Relaxed surfaces of Sc2O2Bi (I4/mmm)

Miller indices refer to the conventional cell with roughly a = 3.7 Å, c = 13.0 Å. A slab's termination, or an adsorbate's site, needn't be the most stable one. Unless it was free, the lattice is the bulk crystal's, which may come from another functional.

A (001) slab (2 Bi, 4 O and 4 Sc atoms), relaxed in r2SCAN with the first 4 atoms held:
10
Lattice="3.6584 0 0 0 3.6584 0 0 0 25.4766" pbc="T T F"
Bi 0 0 11.63
Sc 1.829 1.829 13.847
O 1.829 0 14.828
O 0 1.829 14.828
Sc 0 0 7.655
O 1.829 0 8.482
O 0 1.829 8.482
Sc 1.829 1.829 9.569
Sc 0 0 15.838
Bi 1.829 1.829 18.202
